Relaxed structures: Amm2 BaTiO3(100) on P3121 Te(10-10)

6 cells of BaTiO3(100) on 4 of Te(10-10), with [010] along [0001]; the film is strained by +5.0% and +4.8% in the plane and −2.9% along its normal. The learned potential PET-MAD placed the film on the substrate, for up to three pairs of terminations. DFT then relaxed up to 6 Å on each side of the interface, with the rest of the substrate held and the rest of the film rigid, and the same atoms of each slab alone.

The interface (30 Ba, 90 O, 72 Te and 30 Ti atoms), relaxed in r2SCAN+rVV10:
222
Lattice="0 5.9503 0 -17.8663 0 0 0 0 56" pbc="T T F"
Te -15.118 5.838 7.154
Te -10.651 5.838 7.154
Te -6.184 5.838 7.154
Te -1.718 5.838 7.154
Te -16.798 1.902 8.067
Te -12.331 1.902 8.067
Te -7.864 1.902 8.067
Te -3.398 1.902 8.067
Te -15.049 3.876 9.179
Te -10.583 3.876 9.179
Te -6.116 3.876 9.179
Te -1.65 3.876 9.179
Te -17.294 5.936 11.075
Te -12.827 5.936 11.075
Te -8.361 5.936 11.075
Te -3.894 5.936 11.075
Te -14.585 1.983 12.088
Te -10.118 1.983 12.088
Te -5.651 1.983 12.088
Te -1.185 1.983 12.088
Te -17.274 3.967 13.114
Te -12.807 3.967 13.114
Te -8.341 3.967 13.114
Te -3.874 3.967 13.114
Te -15.041 0 14.93
Te -10.574 0 14.93
Te -6.107 0 14.93
Te -1.641 0 14.93
Te -16.818 1.983 15.957
Te -12.351 1.983 15.957
Te -7.885 1.983 15.957
Te -3.418 1.983 15.957
Te -15.041 3.967 16.983
Te -10.574 3.967 16.983
Te -6.107 3.967 16.983
Te -1.641 3.967 16.983
Te -17.274 0 18.799
Te -12.807 0 18.799
Te -8.341 0 18.799
Te -3.874 0 18.799
Te -14.585 1.983 19.825
Te -10.118 1.983 19.825
Te -5.651 1.983 19.825
Te -1.185 1.983 19.825
Te -17.274 3.967 20.851
Te -12.807 3.967 20.851
Te -8.341 3.967 20.851
Te -3.874 3.967 20.851
Te -15.041 0 22.667
Te -10.574 0 22.667
Te -6.107 0 22.667
Te -1.641 0 22.667
Te -16.818 1.983 23.693
Te -12.351 1.983 23.693
Te -7.885 1.983 23.693
Te -3.418 1.983 23.693
Te -15.07 3.976 24.698
Te -10.566 3.976 24.694
Te -6.08 3.993 24.727
Te -1.678 3.951 24.711
Te -12.869 0.07 26.381
Te -8.39 0.057 26.409
Te -17.394 5.896 26.597
Te -3.758 5.738 26.867
Te -14.701 1.969 27.535
Te -10.233 1.986 27.488
Te -1.427 1.757 27.674
Te -5.63 1.653 27.891
Te -12.867 3.984 28.311
Te -17.288 3.881 28.52
Te -8.662 4.103 28.457
Te -4.154 3.502 29.334
O -4.298 2.828 31.237
O -16.287 2.852 31.544
Ba -10.607 5.906 31.515
O -13.281 0.017 31.563
O -7.282 0.031 31.597
O -1.306 0.003 31.569
Ba -4.632 0.111 31.556
Ba -13.57 2.873 31.6
O -10.271 2.888 31.559
Ba -7.568 2.889 31.613
Ba -1.432 2.901 31.554
Ba -16.48 5.928 31.554
O -5.782 4.356 33.34
O -2.926 4.463 33.305
Ti -1.687 5.917 33.343
O -14.834 1.355 33.429
O -8.865 1.367 33.438
O -2.903 1.406 33.355
O -17.795 1.525 33.438
O -11.848 1.522 33.411
O -5.768 1.632 33.37
Ti -16.554 2.926 33.388
Ti -10.64 2.926 33.362
O -17.788 4.328 33.393
O -11.852 4.343 33.372
O -14.834 4.479 33.377
O -8.857 4.491 33.394
Ti -13.606 5.893 33.373
Ti -7.687 5.903 33.385
Ti -4.557 3.012 33.472
O -4.334 2.976 35.32
O -7.278 5.91 35.345
O -1.407 5.895 35.339
O -16.261 2.942 35.362
Ba -13.497 2.938 35.366
O -10.302 2.946 35.357
Ba -7.578 2.941 35.361
Ba -1.527 2.946 35.355
Ba -16.473 5.911 35.356
O -13.283 5.896 35.355
Ba -10.554 5.912 35.352
Ba -4.549 5.944 35.353
O -14.774 1.369 37.264
O -8.819 1.369 37.264
O -2.863 1.369 37.264
O -17.763 1.535 37.265
O -11.808 1.535 37.265
O -5.852 1.535 37.265
Ti -16.592 2.948 37.263
Ti -10.636 2.948 37.263
Ti -4.681 2.948 37.263
O -17.752 4.344 37.264
O -11.796 4.344 37.264
O -5.841 4.344 37.264
O -14.786 4.51 37.265
O -8.83 4.51 37.265
O -2.875 4.51 37.265
Ti -13.614 5.924 37.263
Ti -7.659 5.924 37.263
Ti -1.703 5.924 37.263
O -16.262 2.937 39.193
Ba -13.497 2.95 39.191
O -10.306 2.937 39.193
Ba -7.542 2.95 39.191
O -4.351 2.937 39.193
Ba -1.586 2.95 39.191
Ba -16.475 5.925 39.191
O -13.284 5.912 39.193
Ba -10.52 5.925 39.191
O -7.329 5.912 39.193
Ba -4.564 5.925 39.191
O -1.373 5.912 39.193
O -14.774 1.369 41.119
O -8.819 1.369 41.119
O -2.863 1.369 41.119
O -17.763 1.535 41.12
O -11.808 1.535 41.12
O -5.852 1.535 41.12
Ti -16.592 2.948 41.118
Ti -10.636 2.948 41.118
Ti -4.681 2.948 41.118
O -17.752 4.344 41.119
O -11.796 4.344 41.119
O -5.841 4.344 41.119
O -14.786 4.51 41.12
O -8.83 4.51 41.12
O -2.875 4.51 41.12
Ti -13.614 5.924 41.118
Ti -7.659 5.924 41.118
Ti -1.703 5.924 41.118
O -16.262 2.937 43.048
Ba -13.497 2.95 43.047
O -10.306 2.937 43.048
Ba -7.542 2.95 43.047
O -4.351 2.937 43.048
Ba -1.586 2.95 43.047
Ba -16.475 5.925 43.047
O -13.284 5.912 43.048
Ba -10.52 5.925 43.047
O -7.329 5.912 43.048
Ba -4.564 5.925 43.047
O -1.373 5.912 43.048
O -14.786 1.361 44.965
O -8.83 1.361 44.965
O -2.875 1.361 44.965
O -17.765 1.549 44.967
O -11.81 1.549 44.967
O -5.854 1.549 44.967
Ti -16.602 2.942 44.951
Ti -10.647 2.942 44.951
Ti -4.692 2.942 44.951
O -17.763 4.337 44.965
O -11.808 4.337 44.965
O -5.853 4.337 44.965
O -14.787 4.524 44.967
O -8.832 4.524 44.967
O -2.877 4.524 44.967
Ti -13.625 5.918 44.951
Ti -7.669 5.918 44.951
Ti -1.714 5.918 44.951
O -16.258 2.942 46.888
O -10.302 2.942 46.888
O -4.347 2.942 46.888
O -13.28 5.917 46.888
O -7.325 5.917 46.888
O -1.369 5.917 46.888
Ba -13.483 2.944 47.011
Ba -7.527 2.944 47.011
Ba -1.572 2.944 47.011
Ba -16.46 5.919 47.011
Ba -10.505 5.919 47.011
Ba -4.55 5.919 47.011
Ti -16.57 2.943 48.716
Ti -10.615 2.943 48.716
Ti -4.659 2.943 48.716
Ti -13.592 5.918 48.716
Ti -7.637 5.918 48.716
Ti -1.682 5.918 48.716
O -14.714 1.35 48.82
O -8.759 1.35 48.82
O -2.804 1.35 48.82
O -17.693 1.561 48.821
O -11.738 1.561 48.821
O -5.782 1.561 48.821
O -17.692 4.325 48.82
O -11.737 4.325 48.82
O -5.781 4.325 48.82
O -14.715 4.536 48.821
O -8.76 4.536 48.821
O -2.804 4.536 48.821

The strained slab of Amm2 BaTiO3(100) alone (30 Ba, 90 O and 30 Ti atoms), relaxed in r2SCAN+rVV10:
150
Lattice="0 5.9503 0 -17.8663 0 0 0 0 30.72" pbc="T T F"
O -16.258 2.927 6.716
O -10.303 2.927 6.716
O -4.347 2.927 6.716
O -13.28 5.902 6.716
O -7.325 5.902 6.716
O -1.369 5.902 6.716
Ba -13.565 2.934 6.806
Ba -7.61 2.934 6.806
Ba -1.654 2.934 6.806
Ba -16.543 5.909 6.806
Ba -10.588 5.909 6.806
Ba -4.632 5.909 6.806
O -14.838 1.361 8.572
O -8.883 1.361 8.572
O -2.927 1.361 8.572
O -17.817 1.525 8.572
O -11.862 1.525 8.572
O -5.906 1.525 8.572
Ti -16.597 2.931 8.553
Ti -10.642 2.931 8.553
Ti -4.686 2.931 8.553
O -17.816 4.336 8.572
O -11.86 4.336 8.572
O -5.905 4.336 8.572
O -14.839 4.5 8.572
O -8.884 4.5 8.572
O -2.929 4.5 8.572
Ti -13.619 5.906 8.553
Ti -7.664 5.906 8.553
Ti -1.708 5.906 8.553
O -16.277 2.927 10.525
O -10.321 2.927 10.525
O -4.366 2.927 10.525
O -13.299 5.902 10.525
O -7.344 5.902 10.525
O -1.388 5.902 10.525
Ba -13.521 2.934 10.551
Ba -7.566 2.934 10.551
Ba -1.61 2.934 10.551
Ba -16.499 5.909 10.551
Ba -10.543 5.909 10.551
Ba -4.588 5.909 10.551
O -14.794 1.357 12.441
O -8.839 1.357 12.441
O -2.883 1.357 12.441
O -17.783 1.523 12.442
O -11.828 1.523 12.442
O -5.873 1.523 12.442
Ti -16.612 2.937 12.44
Ti -10.656 2.937 12.44
Ti -4.701 2.937 12.44
O -17.772 4.332 12.441
O -11.817 4.332 12.441
O -5.861 4.332 12.441
O -14.806 4.498 12.442
O -8.85 4.498 12.442
O -2.895 4.498 12.442
Ti -13.634 5.912 12.44
Ti -7.679 5.912 12.44
Ti -1.723 5.912 12.44
O -16.282 2.925 14.37
Ba -13.518 2.938 14.369
O -10.326 2.925 14.37
Ba -7.562 2.938 14.369
O -4.371 2.925 14.37
Ba -1.607 2.938 14.369
Ba -16.495 5.913 14.369
O -13.304 5.9 14.37
Ba -10.54 5.913 14.369
O -7.349 5.9 14.37
Ba -4.585 5.913 14.369
O -1.393 5.9 14.37
O -14.794 1.357 16.297
O -8.839 1.357 16.297
O -2.883 1.357 16.297
O -17.783 1.523 16.298
O -11.828 1.523 16.298
O -5.873 1.523 16.298
Ti -16.612 2.937 16.296
Ti -10.656 2.937 16.296
Ti -4.701 2.937 16.296
O -17.772 4.332 16.297
O -11.817 4.332 16.297
O -5.861 4.332 16.297
O -14.806 4.498 16.298
O -8.85 4.498 16.298
O -2.895 4.498 16.298
Ti -13.634 5.912 16.296
Ti -7.679 5.912 16.296
Ti -1.723 5.912 16.296
O -16.282 2.925 18.226
Ba -13.518 2.938 18.224
O -10.326 2.925 18.226
Ba -7.562 2.938 18.224
O -4.371 2.925 18.226
Ba -1.607 2.938 18.224
Ba -16.495 5.913 18.224
O -13.304 5.9 18.226
Ba -10.54 5.913 18.224
O -7.349 5.9 18.226
Ba -4.585 5.913 18.224
O -1.393 5.9 18.226
O -14.806 1.35 20.142
O -8.85 1.35 20.142
O -2.895 1.35 20.142
O -17.785 1.537 20.145
O -11.83 1.537 20.145
O -5.874 1.537 20.145
Ti -16.623 2.931 20.128
Ti -10.667 2.931 20.128
Ti -4.712 2.931 20.128
O -17.784 4.325 20.142
O -11.828 4.325 20.142
O -5.873 4.325 20.142
O -14.808 4.512 20.145
O -8.852 4.512 20.145
O -2.897 4.512 20.145
Ti -13.645 5.906 20.128
Ti -7.69 5.906 20.128
Ti -1.734 5.906 20.128
O -16.278 2.93 22.066
O -10.323 2.93 22.066
O -4.367 2.93 22.066
O -13.3 5.905 22.066
O -7.345 5.905 22.066
O -1.389 5.905 22.066
Ba -13.503 2.932 22.188
Ba -7.548 2.932 22.188
Ba -1.592 2.932 22.188
Ba -16.481 5.907 22.188
Ba -10.525 5.907 22.188
Ba -4.57 5.907 22.188
Ti -16.59 2.931 23.894
Ti -10.635 2.931 23.894
Ti -4.68 2.931 23.894
Ti -13.613 5.906 23.894
Ti -7.657 5.906 23.894
Ti -1.702 5.906 23.894
O -14.735 1.338 23.998
O -8.779 1.338 23.998
O -2.824 1.338 23.998
O -17.713 1.549 23.998
O -11.758 1.549 23.998
O -5.802 1.549 23.998
O -17.712 4.314 23.998
O -11.757 4.314 23.998
O -5.801 4.314 23.998
O -14.736 4.524 23.998
O -8.78 4.524 23.998
O -2.825 4.524 23.998

The interface (30 Ba, 90 O, 72 Te and 30 Ti atoms), relaxed in r2SCAN+rVV10:
222
Lattice="0 5.9503 0 -17.8663 0 0 0 0 56" pbc="T T F"
Te -15.118 5.838 7.346
Te -10.651 5.838 7.346
Te -6.184 5.838 7.346
Te -1.718 5.838 7.346
Te -16.798 1.902 8.258
Te -12.331 1.902 8.258
Te -7.864 1.902 8.258
Te -3.398 1.902 8.258
Te -15.049 3.876 9.37
Te -10.583 3.876 9.37
Te -6.116 3.876 9.37
Te -1.65 3.876 9.37
Te -17.294 5.936 11.266
Te -12.827 5.936 11.266
Te -8.361 5.936 11.266
Te -3.894 5.936 11.266
Te -14.585 1.983 12.28
Te -10.118 1.983 12.28
Te -5.651 1.983 12.28
Te -1.185 1.983 12.28
Te -17.274 3.967 13.306
Te -12.807 3.967 13.306
Te -8.341 3.967 13.306
Te -3.874 3.967 13.306
Te -15.041 0 15.121
Te -10.574 0 15.121
Te -6.107 0 15.121
Te -1.641 0 15.121
Te -16.818 1.983 16.148
Te -12.351 1.983 16.148
Te -7.885 1.983 16.148
Te -3.418 1.983 16.148
Te -15.041 3.967 17.174
Te -10.574 3.967 17.174
Te -6.107 3.967 17.174
Te -1.641 3.967 17.174
Te -17.274 0 18.99
Te -12.807 0 18.99
Te -8.341 0 18.99
Te -3.874 0 18.99
Te -14.585 1.983 20.016
Te -10.118 1.983 20.016
Te -5.651 1.983 20.016
Te -1.185 1.983 20.016
Te -17.274 3.967 21.042
Te -12.807 3.967 21.042
Te -8.341 3.967 21.042
Te -3.874 3.967 21.042
Te -15.041 0 22.858
Te -10.574 0 22.858
Te -6.107 0 22.858
Te -1.641 0 22.858
Te -16.818 1.983 23.884
Te -12.351 1.983 23.884
Te -7.885 1.983 23.884
Te -3.418 1.983 23.884
Te -1.605 3.946 24.889
Te -15.089 3.976 24.901
Te -10.636 3.991 24.916
Te -6.105 3.974 24.892
Te -3.782 5.864 26.633
Te -8.369 0.036 26.753
Te -12.943 0.13 26.903
Te -17.373 0.037 26.999
Te -5.543 1.883 27.698
Te -1.343 2.008 27.891
Te -14.716 2.026 27.993
Te -10.006 1.978 28.066
Te -8.001 3.931 28.575
Te -3.984 3.985 28.701
Te -12.757 3.981 28.762
Te -17.62 4.024 29.071
O -2.952 0.147 31.23
O -5.619 2.669 31.239
O -14.874 0.097 31.342
O -17.534 2.826 31.314
O -11.698 2.802 31.315
O -2.61 3.341 31.292
O -6.003 5.831 31.338
O -11.892 0.048 31.353
O -17.768 0.09 31.395
O -8.962 0.054 31.414
Ti -4.739 1.169 31.42
Ti -10.665 1.366 31.422
O -14.696 3.247 31.398
O -8.745 3.197 31.436
Ti -13.673 4.685 31.429
Ti -1.669 4.802 31.397
Ti -16.497 1.368 31.479
Ti -7.761 4.683 31.454
Ba -1.593 1.694 33.12
Ba -4.592 4.288 33.129
O -4.406 1.359 33.25
Ba -13.48 1.636 33.184
Ba -7.578 1.622 33.188
Ba -16.486 4.431 33.218
Ba -10.581 4.412 33.176
O -16.27 1.484 33.295
O -10.388 1.474 33.278
O -7.35 4.549 33.296
O -13.318 4.598 33.283
O -1.404 4.68 33.257
O -2.876 3.161 35.13
O -2.951 0.002 35.231
O -17.83 0.129 35.222
O -11.883 0.12 35.23
O -5.926 0.075 35.231
Ti -4.728 1.426 35.204
Ti -16.637 1.5 35.228
Ti -10.691 1.496 35.212
O -17.783 2.917 35.167
O -11.847 2.91 35.191
O -5.856 2.858 35.156
O -14.816 3.143 35.182
O -8.868 3.13 35.181
Ti -13.661 4.559 35.212
Ti -7.719 4.554 35.203
Ti -1.752 4.589 35.196
O -14.857 5.932 35.222
O -8.902 5.93 35.206
O -16.307 1.527 37.116
Ba -13.543 1.54 37.115
O -10.352 1.527 37.116
Ba -7.587 1.54 37.115
O -4.396 1.527 37.116
Ba -1.632 1.54 37.115
Ba -16.52 4.515 37.115
O -13.329 4.502 37.116
Ba -10.565 4.515 37.115
O -7.374 4.502 37.116
Ba -4.61 4.515 37.115
O -1.419 4.502 37.116
O -17.809 0.125 39.044
O -11.853 0.125 39.044
O -5.898 0.125 39.044
Ti -16.637 1.539 39.042
Ti -10.682 1.539 39.042
Ti -4.726 1.539 39.042
O -17.797 2.934 39.043
O -11.842 2.934 39.043
O -5.886 2.934 39.043
O -14.831 3.1 39.044
O -8.876 3.1 39.044
O -2.92 3.1 39.044
Ti -13.659 4.514 39.042
Ti -7.704 4.514 39.042
Ti -1.749 4.514 39.042
O -14.82 5.91 39.043
O -8.864 5.91 39.043
O -2.909 5.91 39.043
O -16.307 1.527 40.972
Ba -13.543 1.54 40.97
O -10.352 1.527 40.972
Ba -7.587 1.54 40.97
O -4.396 1.527 40.972
Ba -1.632 1.54 40.97
Ba -16.52 4.515 40.97
O -13.329 4.502 40.972
Ba -10.565 4.515 40.97
O -7.374 4.502 40.972
Ba -4.61 4.515 40.97
O -1.419 4.502 40.972
O -17.809 0.125 42.899
O -11.853 0.125 42.899
O -5.898 0.125 42.899
Ti -16.637 1.539 42.898
Ti -10.682 1.539 42.898
Ti -4.726 1.539 42.898
O -17.797 2.934 42.898
O -11.842 2.934 42.898
O -5.886 2.934 42.898
O -14.831 3.1 42.899
O -8.876 3.1 42.899
O -2.92 3.1 42.899
Ti -13.659 4.514 42.898
Ti -7.704 4.514 42.898
Ti -1.749 4.514 42.898
O -14.82 5.91 42.898
O -8.864 5.91 42.898
O -2.909 5.91 42.898
O -16.297 1.53 44.81
Ba -13.551 1.535 44.799
O -10.342 1.53 44.81
Ba -7.596 1.535 44.799
O -4.386 1.53 44.81
Ba -1.641 1.535 44.799
Ba -16.529 4.51 44.799
O -13.32 4.505 44.81
Ba -10.574 4.51 44.799
O -7.364 4.505 44.81
Ba -4.618 4.51 44.799
O -1.409 4.505 44.81
O -17.844 0.128 46.766
O -11.889 0.128 46.766
O -5.933 0.128 46.766
Ti -16.624 1.532 46.782
Ti -10.668 1.532 46.782
Ti -4.713 1.532 46.782
O -17.842 2.938 46.765
O -11.887 2.938 46.765
O -5.931 2.938 46.765
O -14.867 3.103 46.766
O -8.911 3.103 46.766
O -2.956 3.103 46.766
Ti -13.646 4.508 46.782
Ti -7.691 4.508 46.782
Ti -1.735 4.508 46.782
O -14.864 5.913 46.765
O -8.909 5.913 46.765
O -2.953 5.913 46.765
Ba -13.6 1.538 48.533
Ba -7.645 1.538 48.533
Ba -1.689 1.538 48.533
Ba -16.578 4.513 48.533
Ba -10.623 4.513 48.533
Ba -4.667 4.513 48.533
O -16.274 1.529 48.617
O -10.318 1.529 48.617
O -4.363 1.529 48.617
O -13.296 4.504 48.617
O -7.341 4.504 48.617
O -1.385 4.504 48.617

The strained slab of Amm2 BaTiO3(100) alone (30 Ba, 90 O and 30 Ti atoms), relaxed in r2SCAN+rVV10:
150
Lattice="0 5.9503 0 -17.8663 0 0 0 0 30.72" pbc="T T F"
O -17.463 0.341 6.698
O -11.513 0.338 6.701
O -5.558 0.342 6.697
O -14.836 2.916 6.727
O -8.883 2.92 6.73
O -2.929 2.912 6.726
O -17.815 3.129 6.727
O -11.858 3.126 6.729
O -5.907 3.131 6.729
O -14.488 5.704 6.699
O -8.538 5.71 6.7
O -2.576 5.701 6.696
Ti -16.561 1.817 6.865
Ti -10.606 1.812 6.865
Ti -4.655 1.818 6.865
Ti -13.583 4.229 6.865
Ti -7.632 4.235 6.865
Ti -1.675 4.224 6.864
Ba -13.479 1.366 8.56
Ba -7.525 1.37 8.561
Ba -1.569 1.363 8.558
Ba -16.457 4.679 8.559
Ba -10.502 4.677 8.561
Ba -4.548 4.681 8.56
O -16.284 1.669 8.7
O -10.328 1.667 8.7
O -4.375 1.667 8.699
O -13.307 4.376 8.7
O -7.353 4.382 8.699
O -1.398 4.375 8.699
O -17.752 0.18 10.574
O -11.797 0.18 10.576
O -5.842 0.181 10.576
Ti -16.624 1.615 10.635
Ti -10.668 1.613 10.635
Ti -4.713 1.615 10.635
Ti -13.646 4.433 10.635
Ti -7.691 4.435 10.636
Ti -1.736 4.431 10.635
O -14.773 5.866 10.576
O -8.819 5.868 10.578
O -2.862 5.865 10.576
O -17.825 2.971 10.656
O -11.869 2.971 10.656
O -5.914 2.972 10.655
O -14.849 3.076 10.655
O -8.892 3.077 10.654
O -2.938 3.074 10.655
O -16.29 1.529 12.539
Ba -13.526 1.543 12.537
O -10.335 1.529 12.539
Ba -7.571 1.543 12.537
O -4.38 1.529 12.539
Ba -1.615 1.543 12.537
Ba -16.504 4.518 12.537
O -13.313 4.505 12.539
Ba -10.548 4.518 12.537
O -7.357 4.505 12.539
Ba -4.593 4.518 12.537
O -1.402 4.505 12.539
O -17.792 0.128 14.466
O -11.836 0.128 14.466
O -5.881 0.128 14.466
Ti -16.62 1.541 14.465
Ti -10.665 1.541 14.465
Ti -4.71 1.541 14.465
O -17.781 2.937 14.465
O -11.825 2.937 14.465
O -5.87 2.937 14.465
O -14.814 3.103 14.466
O -8.859 3.103 14.466
O -2.903 3.103 14.466
Ti -13.643 4.516 14.465
Ti -7.687 4.516 14.465
Ti -1.732 4.516 14.465
O -14.803 5.912 14.465
O -8.848 5.912 14.465
O -2.892 5.912 14.465
O -16.29 1.529 16.394
Ba -13.526 1.543 16.393
O -10.335 1.529 16.394
Ba -7.571 1.543 16.393
O -4.38 1.529 16.394
Ba -1.615 1.543 16.393
Ba -16.504 4.518 16.393
O -13.313 4.505 16.394
Ba -10.548 4.518 16.393
O -7.357 4.505 16.394
Ba -4.593 4.518 16.393
O -1.402 4.505 16.394
O -17.792 0.128 18.322
O -11.836 0.128 18.322
O -5.881 0.128 18.322
Ti -16.62 1.541 18.32
Ti -10.665 1.541 18.32
Ti -4.71 1.541 18.32
O -17.781 2.937 18.321
O -11.825 2.937 18.321
O -5.87 2.937 18.321
O -14.814 3.103 18.322
O -8.859 3.103 18.322
O -2.903 3.103 18.322
Ti -13.643 4.516 18.32
Ti -7.687 4.516 18.32
Ti -1.732 4.516 18.32
O -14.803 5.912 18.321
O -8.848 5.912 18.321
O -2.892 5.912 18.321
O -16.281 1.532 20.233
Ba -13.535 1.538 20.222
O -10.325 1.532 20.233
Ba -7.579 1.538 20.222
O -4.37 1.532 20.233
Ba -1.624 1.538 20.222
Ba -16.512 4.513 20.222
O -13.303 4.507 20.233
Ba -10.557 4.513 20.222
O -7.348 4.507 20.233
Ba -4.601 4.513 20.222
O -1.392 4.507 20.233
O -17.828 0.13 22.188
O -11.872 0.13 22.188
O -5.917 0.13 22.188
Ti -16.607 1.535 22.205
Ti -10.652 1.535 22.205
Ti -4.696 1.535 22.205
O -17.825 2.94 22.188
O -11.87 2.94 22.188
O -5.915 2.94 22.188
O -14.85 3.105 22.188
O -8.894 3.105 22.188
O -2.939 3.105 22.188
Ti -13.629 4.51 22.205
Ti -7.674 4.51 22.205
Ti -1.718 4.51 22.205
O -14.848 5.916 22.188
O -8.892 5.916 22.188
O -2.937 5.916 22.188
O -16.257 1.531 24.04
Ba -13.584 1.54 23.955
O -10.302 1.531 24.04
Ba -7.628 1.54 23.955
O -4.346 1.531 24.04
Ba -1.673 1.54 23.955
Ba -16.561 4.516 23.955
O -13.279 4.507 24.04
Ba -10.606 4.516 23.955
O -7.324 4.507 24.04
Ba -4.65 4.516 23.955
O -1.368 4.507 24.04
